Relaxed surfaces of BaLaInO4 (Pca21)

Miller indices refer to the conventional cell with roughly a = 13.4 Å, b = 6.0 Å, c = 5.9 Å. A slab's termination, or an adsorbate's site, needn't be the most stable one. Unless it was free, the lattice is the bulk crystal's, which may come from another functional.

A (100) slab (4 Ba, 4 In, 4 La and 16 O atoms), relaxed in r2SCAN:
28
Lattice="5.8867 0 0 0 5.9713 0 0 0 26.9305" pbc="T T F"
O 3.228 4.132 8.009
O 5.306 1.357 8.074
Ba 5.835 4.668 8.157
La 3.123 1.897 8.372
O 1.836 0.352 9.787
O 1.215 3.272 9.971
In 0.025 1.455 10.159
In 2.94 4.537 10.176
O 4.158 2.754 10.374
O 4.769 5.603 10.56
Ba 2.94 1.323 12.147
La 0.079 4.145 12.065
O 0.232 1.795 12.299
O 2.43 4.511 12.485
O 5.374 4.511 14.446
O 3.175 1.795 14.631
Ba 5.883 1.323 14.783
La 3.022 4.145 14.866
O 1.825 5.603 16.371
O 1.214 2.754 16.557
In 2.968 1.455 16.772
In 5.883 4.537 16.754
O 4.159 3.272 16.96
O 4.779 0.352 17.143
La 0.18 1.897 18.559
Ba 2.892 4.668 18.773
O 2.362 1.357 18.857
O 0.285 4.132 18.922

A (010) slab (8 Ba, 8 In, 8 La and 32 O atoms), relaxed in r2SCAN:
56
Lattice="5.8867 0 0 0 13.067 0 0 0 27.1799" pbc="T T F"
O 1.897 0.416 8.126
O 4.841 6.118 8.126
Ba 5.786 8.4 8.916
Ba 2.843 11.2 8.916
In 0.124 0.17 9.153
In 3.068 6.363 9.153
O 5.415 2.256 9.284
O 2.472 4.277 9.284
O 3.083 8.591 9.288
O 0.139 11.009 9.288
La 3.024 1.943 9.442
La 0.081 4.591 9.442
O 1.255 6.725 10.28
O 4.199 12.876 10.28
O 1.228 0.116 10.955
O 4.171 6.418 10.955
La 2.969 8.42 11.692
La 0.026 11.181 11.692
O 3.18 2.107 11.823
O 0.237 4.426 11.823
O 5.405 8.826 12.025
O 2.461 10.775 12.025
In 0.021 6.55 12.131
In 2.965 13.051 12.131
Ba 5.868 1.956 12.292
Ba 2.925 4.578 12.292
O 1.803 6.953 13.228
O 4.746 12.648 13.228
O 1.803 0.419 13.952
O 4.746 6.114 13.952
Ba 5.868 8.489 14.888
Ba 2.925 11.111 14.888
In 0.021 0.016 15.049
In 2.965 6.517 15.049
O 5.405 2.292 15.155
O 2.461 4.241 15.155
O 3.18 8.641 15.356
O 0.237 10.96 15.356
La 2.969 1.886 15.487
La 0.026 4.647 15.487
O 1.228 6.649 16.225
O 4.171 12.951 16.225
O 1.255 0.191 16.9
O 4.199 6.342 16.9
La 3.024 8.476 17.738
La 0.081 11.124 17.738
O 3.083 2.058 17.892
O 0.139 4.476 17.892
O 5.415 8.79 17.896
O 2.472 10.811 17.896
In 0.124 6.704 18.027
In 3.068 12.897 18.027
Ba 5.786 1.867 18.264
Ba 2.843 4.667 18.264
O 1.897 6.949 19.054
O 4.841 12.651 19.054
